Relaxed structures: Fm-3m Ag(100) on P-4m2 InGaSb2(001) [zincblende (100)]

5 cells of Ag(100) on 2 of InGaSb2(001), with [031] along [110]; the film is strained by −2.6% and −2.6% in the plane and +3.5% along its normal. The learned potential PET-MAD placed the film on the substrate, for up to three pairs of terminations. DFT then relaxed up to 6 Å on each side of the interface, with the rest of the substrate held and the rest of the film rigid, and the same atoms of each slab alone.

The interface (Ag30Ga8In8Sb16), relaxed in r2SCAN+rVV10:
62
Lattice="4.4447 4.4447 0 -4.4447 4.4447 0 0 0 50.4" pbc="T T F"
Ga 2.224 2.224 7.329
Sb -2.216 4.168 7.337
Sb 2.224 4.727 7.341
In 0.003 0.003 9.123
In 0 4.449 9.126
Sb 0.005 2.225 10.857
Sb -0.005 6.671 10.858
Ga -2.222 2.222 12.325
Ga 2.222 2.222 12.325
Sb -2.222 4.445 13.812
Sb 2.222 4.445 13.812
In 0 0 15.519
In 0 4.445 15.519
Sb 0 2.222 17.227
Sb 0 6.667 17.227
Ga -2.222 2.222 18.714
Ga 2.222 2.222 18.714
Sb -2.222 4.445 20.2
Sb 2.222 4.445 20.2
In 0 0 21.908
In 0 4.445 21.908
Sb 0 2.222 23.615
Sb 0 6.667 23.615
Ga -2.222 2.222 25.102
Ga 2.222 2.222 25.102
Sb -2.209 4.429 26.573
Sb 2.192 4.463 26.576
In 4.44 4.446 28.249
In -0.015 4.488 28.324
Sb 0.351 2.219 29.969
Sb -0.279 6.732 30.09
Ga 2.273 6.317 30.788
Ag -2.23 6.267 32.348
Ag 3.097 4.457 32.521
Ag -0.445 2.722 32.641
Ag -3.12 3.647 32.589
Ag 0.445 5.357 32.584
Ag -1.339 4.521 34.644
Ag 0.456 0.938 34.659
Ag 1.34 3.594 34.656
Ag 2.218 6.27 34.682
Ag -0.47 7.168 34.657
Ag -0.447 2.726 36.769
Ag -3.115 3.611 36.775
Ag 3.111 4.5 36.777
Ag 0.441 5.388 36.769
Ag -2.225 6.277 36.78
Ag 0.444 0.946 38.884
Ag 1.333 3.613 38.884
Ag -1.334 4.502 38.884
Ag 2.222 6.28 38.884
Ag -0.445 7.169 38.884
Ag -0.45 2.719 41.002
Ag -3.117 3.608 41.002
Ag 3.106 4.497 41.002
Ag 0.439 5.386 41.002
Ag -2.228 6.275 41.002
Ag 0.439 0.943 43.088
Ag 1.327 3.609 43.088
Ag -1.339 4.498 43.088
Ag 2.216 6.276 43.088
Ag -0.451 7.165 43.088

The strained slab of Fm-3m Ag(100) alone (Ag30), relaxed in r2SCAN+rVV10:
30
Lattice="4.4447 4.4447 0 -4.4447 4.4447 0 0 0 24" pbc="T T F"
Ag -0.444 2.732 6.74
Ag -3.11 3.621 6.74
Ag 3.112 4.51 6.74
Ag 0.445 5.399 6.74
Ag -2.221 6.288 6.74
Ag 0.446 0.954 8.826
Ag 1.335 3.621 8.826
Ag -1.332 4.51 8.826
Ag 2.224 6.287 8.826
Ag -0.443 7.176 8.826
Ag -0.442 2.732 10.944
Ag -3.109 3.621 10.944
Ag 3.114 4.51 10.944
Ag 0.447 5.399 10.944
Ag -2.22 6.288 10.944
Ag 0.448 0.954 13.056
Ag 1.337 3.621 13.056
Ag -1.33 4.51 13.056
Ag 2.226 6.288 13.056
Ag -0.441 7.177 13.056
Ag -0.446 2.727 15.174
Ag -3.113 3.616 15.174
Ag 3.11 4.505 15.174
Ag 0.443 5.394 15.174
Ag -2.224 6.283 15.174
Ag 0.443 0.951 17.26
Ag 1.332 3.618 17.26
Ag -1.335 4.506 17.26
Ag 2.22 6.284 17.26
Ag -0.446 7.173 17.26
